Relaxed structures: amorphous SiO2/HfO2 with an oxide layer of 50% Ce and 50% Yb

Each slab has the added oxide between SiO2 below and HfO2 above. Learned potentials melted, quenched and relaxed it. DFT then relaxed only its middle, for up to 12 steps.

A slab (Ce4Hf24O110Si24Yb4), relaxed in r2SCAN:
166
Lattice="10.5 0 0 0 10.5 0 0 0 29" pbc="T T F"
O 2.688 8.373 5.073
O 5.634 8.903 5.113
O 8.114 7.74 5.17
O 8.917 5.226 5.405
O 0.233 7.231 5.395
O 9.83 2.774 5.618
O 2.514 5.866 5.743
O 7.098 3.295 5.822
Si 9.237 6.753 5.833
Si 4.132 8.754 5.775
O 1.936 1.716 5.893
Si 1.753 7.309 5.92
Si 7.04 8.724 5.917
O 4.581 2.198 6.083
Si 8.638 3.799 6.119
O 4.945 4.82 6.064
O 7.721 10.191 6.136
Si 0.407 1.832 6.445
O 3.812 10.216 6.383
O 10.269 0.332 6.489
Si 5.612 3.394 6.487
Si 3.354 1.25 6.594
Si 3.883 5.871 6.638
O 4.424 7.41 6.663
Si 8.854 0.055 7.249
O 6.888 8.104 7.439
O 9.16 6.843 7.456
O 1.863 7.658 7.54
O 8.757 3.938 7.745
O 0.353 2.418 7.983
O 8.46 1.379 8.099
O 5.71 3.415 8.091
O 3.043 1.366 8.163
O 3.432 5.638 8.193
Si 8.254 7.881 8.31
O 9.001 9.326 8.293
Si 9.342 2.672 8.577
Si 2.546 6.866 8.818
O 3.524 7.86 9.634
Si 3.475 1.664 9.695
Si 5.786 3.575 9.702
O 7.662 7.33 9.715
O 1.359 6.341 9.798
O 6.073 5.128 10.01
O 9.387 3.003 10.132
O 4.232 3.121 10.119
O 4.585 0.616 10.245
O 2.163 1.68 10.635
O 6.854 2.676 10.56
O 0.977 8.85 10.56
Si 6.674 6.462 10.707
Si 1.087 7.326 11.095
Si 8.344 2.349 11.241
Si 3.852 7.854 11.233
O 8.852 0.809 11.304
O 5.356 7.22 11.316
Ce 0.434 0.177 11.515
Si 4.727 0.159 11.818
O 10.191 6.975 11.804
O 7.675 6.037 11.901
O 2.542 7.084 11.915
O 3.8 9.326 11.871
O 6.26 10.297 12.146
Ce 2.773 3.109 12.453
Si 8.783 6.988 12.632
O 8.658 3.035 12.674
O 8.062 8.444 12.779
O 4.135 1.287 12.852
O 1.094 1.883 13.03
O 0.846 9.657 13.223
O 1.331 4.449 13.381
Si 6.865 9.402 13.388
O 5.567 8.584 13.938
O 9.183 6.366 14.05
Ce 10.176 3.079 14.19
O 3.598 3.533 14.385
O 7.459 10.352 14.52
O 3.575 7.17 14.943
Yb 2.555 5.382 14.967
O 3.311 9.835 14.955
O 9.977 0.887 15.05
Si 4.393 8.546 15.102
Hf 1.196 10.18 15.089
Yb 3.878 1.474 15.28
O 8.78 4.219 15.685
O 1.853 1.47 15.959
O 0.401 8.671 16.047
Ce 9.389 6.751 16.109
O 0.892 5.27 16.206
Hf 8.551 10.43 16.211
O 8.1 8.467 16.428
O 7.845 1.841 16.52
O 5.202 8.757 16.479
O 5.051 1.077 16.877
Si 8.659 3.182 16.884
O 10.096 3.004 17.632
O 9.987 0.081 17.786
O 5.191 6.605 18.044
O 7.726 6.566 18.046
Hf 6.412 8.306 17.954
O 2.209 10.396 18.032
O 2.266 3.384 18.08
O 5.172 3.56 18.053
O 2.434 6.766 18.074
O 10.327 6.794 18.07
O 7.319 10.327 18.086
Hf 1.168 1.571 18.22
Hf 6.248 1.761 18.194
O 7.736 3.62 18.167
Hf 1.22 5.164 18.293
Yb 1.107 8.597 18.271
Hf 6.271 5.111 18.704
O 4.954 8.666 19.361
Hf 3.709 3.352 19.608
O 10.183 4.937 19.647
Hf 3.775 6.926 19.587
Hf 8.888 10.34 19.558
Yb 3.677 10.353 19.603
O 4.928 1.622 19.664
Hf 8.992 6.878 19.66
O 10.07 8.682 19.742
O 10.231 1.57 19.791
Hf 9.125 3.233 19.759
O 2.35 1.708 20.004
O 7.667 1.65 19.993
O 2.378 5.092 20.044
O 7.614 8.481 19.963
O 4.867 5.107 20.084
O 2.426 8.501 20.087
O 7.676 5.124 20.186
O 3.538 3.349 21.729
O 8.79 3.342 21.732
O 3.545 6.842 21.73
O 8.793 6.844 21.729
O 3.543 10.34 21.732
O 8.793 10.341 21.731
O 1.014 3.342 21.927
O 6.264 3.343 21.926
O 1.02 6.845 21.921
O 6.268 6.844 21.928
O 1.017 10.343 21.927
O 6.267 10.342 21.923
Hf 2.129 1.593 22.216
Hf 7.381 1.593 22.215
Hf 2.132 5.094 22.213
Hf 7.38 5.093 22.215
Hf 2.136 8.594 22.215
Hf 7.385 8.593 22.216
Hf 4.793 3.343 23.313
Hf 10.044 3.342 23.315
Hf 4.798 6.843 23.315
Hf 10.05 6.843 23.311
Hf 4.801 10.341 23.313
Hf 10.048 10.341 23.315
O 0.693 1.592 23.742
O 3.504 1.599 23.684
O 5.943 1.591 23.738
O 8.752 1.594 23.688
O 0.694 5.093 23.736
O 3.501 5.096 23.69
O 5.942 5.092 23.74
O 8.753 5.096 23.686
O 0.7 8.591 23.738
O 3.509 8.592 23.689
O 5.95 8.594 23.741
O 8.759 8.594 23.689

A slab (Ce4Hf24O110Si24Yb4), relaxed in r2SCAN:
166
Lattice="10.5 0 0 0 10.5 0 0 0 30" pbc="T T F"
O 8.064 9.692 5.479
O 6.904 7.275 5.721
O 8.141 2.042 5.921
O 1.685 6.778 5.99
O 9.667 7.594 5.995
O 1.143 9.414 5.984
O 4.306 6.373 6.117
Si 8.178 8.204 6.185
O 1.596 1.596 6.298
O 2.412 4.269 6.359
Si 8.206 0.493 6.474
Si 0.683 7.931 6.518
Si 2.838 5.842 6.644
O 10.346 3.455 6.673
Si 5.647 7.048 6.773
Si 0.858 0.258 6.866
Si 1.409 3.101 6.931
O 9.749 0.4 6.988
Si 8.802 3.103 6.997
O 8.108 4.556 7.172
O 5.395 8.51 7.502
O 6.993 0.261 7.569
O 7.948 8.412 7.805
O 6.148 6.028 7.921
O 0.767 7.976 8.149
O 2.857 6.079 8.238
Si 6.639 9.309 8.238
O 8.52 2.298 8.394
O 1.36 10.481 8.389
O 1.627 2.932 8.518
Si 7.375 5.182 8.489
O 4.349 1.66 9.177
Si 0.899 9.18 9.239
O 8.364 6.141 9.328
O 6.852 3.969 9.423
Si 2.926 2.475 9.52
O 6.017 9.848 9.632
Si 7.922 2.807 9.804
Si 2.688 5.491 9.755
O 3.341 3.98 9.999
O 9.98 9.61 9.955
Si 5.53 0.849 10.098
O 1.092 5.313 10.235
O 6.906 1.686 10.402
O 9.245 3.436 10.55
O 1.884 8.736 10.45
O 3.704 6.319 10.72
O 2.374 1.686 10.846
Si 8.078 6.54 10.891
Si 10.307 4.582 11.147
O 6.534 6.125 11.147
O 8.264 8.105 11.203
Si 9.322 9.304 11.421
O 4.744 0.576 11.489
O 9.293 5.762 11.652
Si 5.031 6.354 11.787
Si 3.266 0.981 12.04
Si 1.672 8.753 12.089
O 8.522 10.493 12.182
O 0.625 3.913 12.342
O 0.08 8.9 12.372
O 5.043 7.731 12.551
O 2.554 10.113 12.584
O 4.696 5.037 12.698
Ce 2.728 4.256 12.784
O 2.236 7.589 13.005
O 3.593 2.078 13.181
Si 8.654 0.54 13.728
O 10.197 0.725 14.094
O 7.607 1.737 14.079
Yb 3.916 8.57 14.057
Yb 5.393 1.724 14.603
O 5.54 9.969 14.619
O 2.284 4.351 14.718
O 8.212 9.841 14.865
O 3.84 6.986 15.398
O 2.387 9.398 15.638
Si 6.761 9.836 15.702
O 3.724 1.321 15.822
O 6.072 3.328 15.837
Yb 0.054 10.09 15.796
O 8.246 5.185 16.082
Ce 2.166 6.303 16.189
Ce 8.049 2.884 16.277
Yb 2.342 3.03 16.517
O 6.786 8.415 16.513
Si 2.953 0.096 16.582
O 6.52 0.738 16.552
O 10.101 8.006 16.575
O 9.554 1.286 16.74
O 0.769 4.688 16.791
Hf 8.336 6.938 16.775
O 1.546 0.957 16.855
O 3.542 4.715 16.872
O 3.945 10.128 17.85
Ce 5.22 4.639 18.085
O 4.073 2.637 18.233
O 6.871 6.589 18.295
O 4.191 6.666 18.333
O 6.778 2.811 18.362
O 9.389 3.135 18.398
O 9.393 6.391 18.437
O 9.385 9.872 18.448
O 1.474 6.559 18.49
Hf 0.021 1.223 18.559
Hf 5.515 1.169 18.612
O 1.425 2.931 18.567
O 1.331 9.783 18.561
Hf 5.518 8.152 18.72
Hf 0.215 4.698 18.78
Hf 0.092 8.205 18.824
O 6.51 9.901 18.756
O 3.894 4.645 19.923
Hf 2.875 2.838 19.981
Hf 8.035 3.017 20
Hf 2.876 6.477 19.959
Hf 2.73 9.959 19.982
Hf 8.082 9.978 20.013
O 4.011 1.051 20.092
O 9.175 1.242 20.101
Hf 8.022 6.348 20.055
O 3.974 8.355 20.062
O 9.136 8.155 20.243
O 9.233 4.712 20.297
O 1.44 1.164 20.403
O 6.664 1.276 20.406
O 1.456 4.746 20.416
O 6.693 4.695 20.354
O 6.602 8.008 20.432
O 1.426 8.139 20.471
O 2.583 2.93 22.081
O 7.838 2.927 22.089
O 2.587 6.426 22.081
O 7.838 6.42 22.086
O 2.583 9.923 22.08
O 7.832 9.929 22.088
O 0.059 2.93 22.285
O 5.308 2.926 22.274
O 0.059 6.43 22.278
O 5.311 6.426 22.282
O 0.052 9.926 22.272
O 5.306 9.929 22.283
Hf 1.168 1.176 22.561
Hf 6.423 1.178 22.572
Hf 1.173 4.68 22.566
Hf 6.425 4.675 22.569
Hf 1.172 8.18 22.562
Hf 6.421 8.178 22.569
Hf 3.835 2.926 23.665
Hf 9.086 2.927 23.676
Hf 3.835 6.425 23.669
Hf 9.088 6.426 23.671
Hf 3.832 9.926 23.667
Hf 9.086 9.926 23.669
O 2.536 1.176 24.033
O 7.789 1.181 24.048
O 2.537 4.681 24.043
O 7.789 4.676 24.047
O 2.539 8.178 24.038
O 7.792 8.176 24.039
O 4.977 1.181 24.093
O 10.231 1.172 24.089
O 4.979 4.672 24.088
O 10.233 4.681 24.094
O 4.981 8.176 24.093
O 10.234 8.179 24.09

A slab (Ce4Hf24O110Si24Yb4), relaxed in r2SCAN:
166
Lattice="10.5 0 0 0 10.5 0 0 0 29" pbc="T T F"
O 3.106 8.949 5.106
O 0.48 10.253 5.135
O 5.95 8.423 5.257
O 4.925 0.256 5.587
O 8.492 9.428 5.694
O 8.967 1.576 5.835
Si 4.584 9.181 5.784
Si 1.683 9.349 5.829
O 7.892 6.78 5.932
Si 9.61 0.079 6.013
Si 7.364 8.308 6.101
O 0.907 7.991 6.222
O 6.48 2.259 6.35
O 8.209 4.13 6.525
O 10.202 5.732 6.645
Si 5.309 1.259 6.791
Si 8.014 2.541 6.757
Si 8.597 5.654 6.876
O 2.145 10.183 7.141
O 3.987 2.076 7.159
Si 0.682 6.831 7.301
O 4.511 8.769 7.378
O 10.131 0.107 7.571
O 2.105 6.207 7.672
O 7.072 8.589 7.685
Si 1.116 0.447 8.134
O 5.833 0.377 8.053
O 1.533 2.036 8.119
O 8.243 2.182 8.329
Si 5.747 9.278 8.323
Si 3.064 2.583 8.357
O 3.358 4.165 8.425
O 8.265 6.064 8.426
O 0.012 7.313 8.705
Si 2.675 5.5 8.992
Si 9.135 6.965 9.442
O 1.286 10.273 9.572
O 3.92 2.056 9.714
Si 8.237 2.592 9.865
O 9.175 3.91 9.907
O 5.7 9.029 9.902
O 1.223 4.862 9.95
O 8.233 8.165 10.009
O 3.394 6.402 10.052
O 6.662 2.605 10.201
Si 10.293 4.762 10.726
Si 6.759 8.058 10.7
Si 5.153 2.294 10.768
O 9.626 6.277 10.831
O 9.03 1.556 10.851
O 5.973 6.748 11.015
Si 1.553 10.18 11.162
O 1.826 1.277 11.546
O 4.896 3.659 11.625
O 2.499 8.992 11.628
O 5.33 0.99 11.754
Yb 4.037 7.301 11.808
O 10.455 10.001 11.813
O 7.149 8.782 12.108
Si 9.496 0.826 12.196
O 10.011 4.283 12.279
O 7.281 4.301 12.822
O 8.231 0.24 12.997
Si 1.603 1.914 13.031
Si 5.627 4.24 12.956
Ce 9.086 8.373 13.067
Hf 6.101 10.324 13.099
O 10.44 1.657 13.261
O 5.022 5.72 13.291
Si 8.806 4.603 13.371
O 1.955 3.374 13.534
O 5.042 8.632 13.459
O 9.006 6.202 13.761
O 2.41 0.802 13.896
O 5.141 3.189 14.1
O 0.07 8.421 14.513
O 9.057 3.777 14.728
O 5.805 0.742 14.789
O 3.017 6.748 14.771
O 7.813 8.254 14.988
Ce 5.477 7.098 15.086
Yb 2.15 4.656 15.214
Si 5.245 2.169 15.357
Si 2.547 0.594 15.481
Hf 1.709 7.9 15.564
O 8.336 0.548 15.66
Ce 9.672 1.938 15.797
O 3.05 9.565 15.752
O 7.251 5.763 15.876
O 0.561 6.198 15.865
Hf 9.064 6.756 15.853
O 3.737 1.662 15.97
O 1.004 0.592 16.063
O 6.342 2.894 16.327
O 3.895 4.48 16.318
O 0.816 3.491 16.526
O 5.546 8.48 16.638
Yb 7.446 9.658 16.994
O 9.402 8.316 17.275
Hf 7.175 4.348 17.403
O 1.817 8.107 17.565
O 9.066 5.63 17.673
Yb 4.05 9.648 17.77
O 5.779 0.405 17.937
O 5.663 5.837 17.924
O 9.286 0.37 18.021
O 8.811 3.142 18.045
Hf 0.261 4.472 18.136
O 2.179 0.193 18.215
Hf 4.069 4.536 18.228
O 2.13 5.398 18.172
Hf 0.449 9.686 18.179
O 5.985 3.512 18.841
O 3.597 2.748 18.935
O 7.127 8.329 19.009
O 3.925 8.116 19.248
O 0.558 2.907 19.353
Hf 2.135 7.029 19.419
Ce 9.005 7.209 19.405
Hf 5.563 1.648 19.452
Hf 9.222 1.712 19.474
Hf 5.666 7.047 19.52
Hf 2.162 1.598 19.587
O 0.481 8.35 19.654
O 0.328 5.763 19.91
O 0.342 0.461 19.998
O 7.418 0.97 20.016
O 3.899 5.725 20.003
O 7.355 5.865 20.032
O 3.94 0.502 20.053
O 2.132 1.716 21.632
O 5.633 1.716 21.636
O 9.134 1.717 21.636
O 2.135 6.968 21.642
O 5.634 6.964 21.639
O 9.137 6.968 21.639
O 2.137 4.441 21.831
O 5.636 4.438 21.833
O 9.137 4.441 21.836
O 2.137 9.689 21.834
O 5.637 9.688 21.83
O 9.135 9.689 21.832
Hf 0.385 0.304 22.117
Hf 3.888 0.302 22.116
Hf 7.387 0.304 22.119
Hf 0.386 5.556 22.123
Hf 3.887 5.555 22.121
Hf 7.386 5.553 22.121
Hf 2.136 2.966 23.218
Hf 5.635 2.966 23.222
Hf 9.136 2.966 23.222
Hf 2.135 8.218 23.226
Hf 5.636 8.217 23.223
Hf 9.135 8.217 23.223
O 0.386 1.671 23.589
O 3.885 1.67 23.587
O 7.387 1.67 23.593
O 0.389 4.111 23.646
O 3.886 4.112 23.646
O 7.385 4.111 23.648
O 0.385 6.922 23.597
O 3.887 6.921 23.595
O 7.386 6.921 23.592
O 0.385 9.365 23.646
O 3.887 9.363 23.647
O 7.384 9.362 23.647

A slab (Ce4Hf24O110Si24Yb4), relaxed in r2SCAN:
166
Lattice="10.5 0 0 0 10.5 0 0 0 29" pbc="T T F"
O 5.563 3.87 5.115
O 8.309 4.967 5.129
O 2.836 3.386 5.349
O 0.028 6.51 5.389
O 0.514 9.245 5.505
O 0.252 3.848 5.613
O 1.137 1.319 5.807
Si 7.028 4.199 5.817
Si 9.777 5.136 5.851
O 6.629 0.207 6.01
O 9.182 0.542 6.029
O 7.637 2.713 6.025
Si 4.324 3.213 5.992
O 4.456 1.588 6.12
Si 1.472 2.885 6.086
Si 0.607 7.782 6.219
O 4.326 9.26 6.169
Si 0.201 0.11 6.34
Si 7.81 1.194 6.525
O 2.194 7.564 6.537
Si 5.103 0.162 6.562
O 6.644 5.121 7.112
Si 3.623 8.075 7.108
O 4.559 6.758 7.321
O 4.365 4.037 7.414
O 9.522 5.233 7.438
O 10.154 7.907 7.542
O 1.792 2.909 7.677
Si 5.218 5.362 7.88
O 0.399 10.289 7.961
O 7.838 1.337 8.127
O 5.194 0.178 8.169
O 3.38 8.829 8.533
Si 10.381 8.952 8.774
Si 9.362 4.894 9.008
Si 1.695 3.586 9.185
O 8.284 3.708 9.166
O 2.682 4.869 9.227
Si 4.52 9.691 9.297
Si 8.222 2.118 9.501
O 0.258 4.256 9.5
O 5.181 5.508 9.484
O 9.039 8.897 9.688
O 8.94 6.21 9.9
O 1.069 8.698 9.866
O 5.711 8.79 9.892
O 9.55 1.432 10.121
Si 3.713 5.596 10.21
O 2.1 2.622 10.422
O 3.166 7.13 10.454
O 3.486 9.893 10.563
O 7.138 2.03 10.725
Si 8.826 7.591 10.754
Si 2.442 8.611 10.753
O 7.453 7.984 11.504
Si 5.994 8.696 11.509
Ce 9.768 0.002 11.733
O 1.274 0.5 11.681
O 3.774 5.049 11.711
Si 2.196 1.821 11.846
O 9.932 7.854 11.87
O 5.94 10.255 12
O 3.728 1.459 12.164
Si 7.386 2.381 12.308
O 2.215 8.374 12.346
O 5.017 7.823 12.399
O 7.969 3.873 12.571
Hf 3.492 6.643 12.836
Si 5.029 0.822 12.877
O 8.507 1.364 12.976
O 6.009 2.107 13.093
O 1.552 2.603 13.149
Yb 0.506 7.98 13.745
O 1.73 6.225 13.771
O 10.112 9.97 13.81
O 4.68 0.1 14.264
O 6.843 6.539 14.32
Ce 8.531 4.685 14.434
O 4.136 5.922 14.556
O 9.25 6.998 14.58
Si 1.478 2.777 14.772
O 7.474 9.221 14.782
Si 7.825 7.656 14.983
O 0.588 4.146 15.174
Ce 8.959 0.66 15.281
O 2.905 3.112 15.46
O 6.716 4.241 15.495
O 0.661 1.638 15.632
O 8.827 2.914 15.698
Ce 2.231 5.651 15.813
O 1.002 7.882 15.849
Hf 5.633 6.07 15.945
Hf 5.64 9.999 15.858
O 7.072 0.934 16.098
O 4.848 8.029 16.162
O 7.499 7.408 16.587
O 4.037 5.225 16.992
O 4.508 0.573 17.116
Hf 7.458 3.388 17.297
Yb 3.891 2.996 17.41
Yb 0.106 3.057 17.371
O 9.136 4.624 17.648
Hf 0.622 8.47 17.649
O 9.404 9.8 17.573
O 6.43 5.181 17.665
O 1.966 4.106 17.841
O 2.162 9.719 17.824
O 6.043 9.399 17.986
O 1.973 6.994 18.104
Yb 3.895 8.429 18.067
O 8.748 2.017 18.202
O 5.942 2.476 18.228
Hf 7.83 8.454 18.339
O 9.667 7.379 18.561
O 0.686 1.652 18.932
Hf 5.413 0.664 18.996
O 3.651 1.764 19.172
Hf 9.455 0.55 19.32
Hf 2.428 5.45 19.314
Hf 2.204 0.454 19.409
Hf 9.119 5.635 19.39
O 4.222 6.846 19.351
Hf 5.748 5.591 19.462
O 7.332 6.98 19.514
O 4.08 4.365 19.826
O 0.484 9.697 19.844
O 4.008 9.789 19.798
O 7.727 9.973 19.768
O 7.54 4.41 19.895
O 0.485 4.857 19.857
O 2.28 0.459 21.476
O 5.785 0.456 21.476
O 9.283 0.46 21.477
O 2.289 5.709 21.49
O 5.788 5.708 21.49
O 9.29 5.713 21.496
O 2.284 3.182 21.681
O 5.787 3.181 21.678
O 9.286 3.185 21.684
O 2.288 8.429 21.673
O 5.787 8.427 21.674
O 9.287 8.432 21.682
Hf 0.537 4.3 21.977
Hf 4.036 4.297 21.97
Hf 7.536 4.299 21.975
Hf 0.538 9.547 21.958
Hf 4.037 9.545 21.956
Hf 7.536 9.545 21.96
Hf 2.283 1.707 23.064
Hf 5.785 1.707 23.063
Hf 9.284 1.707 23.066
Hf 2.29 6.962 23.071
Hf 5.787 6.961 23.072
Hf 9.29 6.964 23.078
O 0.532 0.412 23.433
O 4.035 0.414 23.428
O 7.533 0.412 23.432
O 4.04 5.666 23.445
O 7.537 5.666 23.45
O 0.534 2.854 23.499
O 4.034 2.855 23.493
O 7.533 2.854 23.497
O 0.545 5.666 23.453
O 0.541 8.11 23.492
O 4.038 8.111 23.492
O 7.536 8.109 23.493

A slab (Ce4Hf24O110Si24Yb4), relaxed in r2SCAN:
166
Lattice="10.5 0 0 0 10.5 0 0 0 29" pbc="T T F"
O 8.124 0.929 5.014
O 9.106 3.44 5.214
O 7.974 6.078 5.158
O 7.489 8.835 5.231
O 5.513 0.102 5.327
O 0.269 1.223 5.286
Si 9.298 1.867 5.652
Si 7.098 10.354 5.675
O 2.879 0.58 5.826
O 4.642 2.486 5.918
Si 8.251 4.642 5.936
Si 7.268 7.373 5.911
O 5.643 7.14 5.951
O 6.774 4.021 6.136
O 1.047 9.253 6.09
Si 1.318 0.357 6.206
Si 4.408 0.924 6.21
O 4.247 4.987 6.173
O 2.831 7.26 6.27
Si 5.257 3.793 6.605
Si 4.265 6.544 6.593
Si 1.547 7.996 6.997
O 7.22 0.104 7.287
O 9.171 1.807 7.272
O 9.016 5.047 7.325
O 0.276 7.023 7.279
O 8.074 7.434 7.345
O 1.049 0.831 7.743
O 4.71 0.629 7.8
Si 9.333 6.546 7.899
O 5.75 8.758 8.104
O 5.366 3.629 8.217
O 4.401 6.579 8.215
Si 6.03 10.327 8.341
Si 10.263 1.562 8.424
O 2.059 8.61 8.404
O 2.837 3.448 8.777
O 0.212 2.963 9.05
Si 5.051 7.689 9.173
O 9.559 0.501 9.419
Si 4.334 3.646 9.449
O 9.464 6.887 9.464
Si 1.532 3.44 9.844
O 6.828 10.455 9.773
Si 2.355 8.893 9.943
O 6.146 7.012 10.2
O 3.892 8.303 10.17
O 7.155 4.28 10.278
O 4.573 5.002 10.323
O 2.467 10.421 10.407
Si 8.374 10.488 10.387
O 4.575 2.514 10.6
O 1.244 4.882 10.556
Si 6.132 5.403 10.685
Si 10.001 7.741 10.736
O 1.043 8.265 10.661
O 1.77 2.363 11.028
O 8.947 9.019 10.973
O 8.28 1.046 11.594
Si 2.111 0.905 11.66
Si 0.265 5.128 11.898
O 10.096 6.645 11.919
Yb 7.75 3.153 12.045
O 9.628 4.049 11.958
Si 4.437 2.485 12.238
O 6.318 5.53 12.318
O 3.494 1.169 12.527
O 0.974 0.296 12.578
O 5.837 2.492 12.986
O 3.574 3.72 13.011
O 3.603 6.466 13.05
Ce 5.57 7.365 13.053
O 1.304 5.107 13.182
Yb 9.51 0.58 13.371
Si 2.871 5.116 13.506
O 8.668 2.45 13.897
O 5.19 9.211 14.087
O 7.869 0.038 14.697
O 6.8 7.16 14.746
O 3.145 4.981 15.178
O 10.369 0.814 15.287
O 2.813 1.017 15.419
Ce 3.453 9.433 15.372
Ce 3.897 2.751 15.549
Yb 6.899 9.121 15.72
Ce 8.164 2.009 15.819
O 3.799 7.362 15.829
O 5.823 2.65 16.274
Si 3.828 5.894 16.413
Yb 7.547 6.053 16.407
O 1.74 3.026 16.506
O 8.408 4.079 16.483
O 8.636 7.953 16.478
O 5.343 5.298 16.647
Hf 0.993 1.117 16.766
O 5.081 9.678 16.82
O 2.088 9.771 17.001
O 9.703 2.038 17.523
O 3.056 5.607 17.843
O 3.875 3.02 17.933
Hf 5.649 3.776 18.138
O 6.808 7.522 18.118
O 7.412 10.097 18.09
O 10.48 10.105 18.209
O 0.219 7.502 18.282
Hf 8.95 8.659 18.29
Hf 1.994 3.725 18.377
O 0.128 4.665 18.398
O 7.336 5.023 18.376
Hf 8.894 3.573 18.596
O 3.614 8.109 18.627
O 6.961 2.429 18.704
Hf 1.699 8.779 18.739
Hf 5.446 8.913 18.678
O 1.439 1.917 18.921
Hf 7.374 0.771 19.808
Hf 0.102 6.128 19.829
O 8.81 7.298 19.83
Hf 0.095 0.811 19.88
Hf 7.076 6.29 19.895
Hf 3.595 6.377 19.885
O 5.262 4.816 19.953
O 9.038 2.088 20.055
O 2.04 4.746 20.204
O 1.813 7.25 20.184
O 5.386 7.39 20.213
O 5.663 10.191 20.167
O 8.906 4.818 20.325
O 1.65 9.982 20.283
O 8.909 9.984 20.265
O 0.153 0.689 21.928
O 3.653 0.696 21.925
O 7.153 0.696 21.927
O 0.157 5.939 21.932
O 3.654 5.948 21.93
O 7.153 5.949 21.932
O 0.155 3.413 22.123
O 3.654 3.421 22.126
O 7.157 3.423 22.12
O 0.154 8.663 22.113
O 3.655 8.67 22.127
O 7.153 8.67 22.125
Hf 1.904 4.535 22.415
Hf 5.405 4.539 22.411
Hf 8.907 4.537 22.414
Hf 1.903 9.783 22.407
Hf 5.403 9.787 22.412
Hf 8.905 9.786 22.408
Hf 0.153 1.946 23.513
Hf 3.653 1.948 23.511
Hf 7.154 1.952 23.509
Hf 0.154 7.201 23.512
Hf 3.653 7.198 23.516
Hf 7.153 7.202 23.517
O 1.902 0.653 23.879
O 5.401 0.658 23.882
O 8.903 0.656 23.88
O 1.902 3.095 23.943
O 5.406 3.099 23.935
O 8.904 3.098 23.94
O 1.906 5.906 23.886
O 5.402 5.908 23.884
O 8.904 5.908 23.885
O 1.899 8.348 23.938
O 5.404 8.35 23.944
O 8.907 8.35 23.936
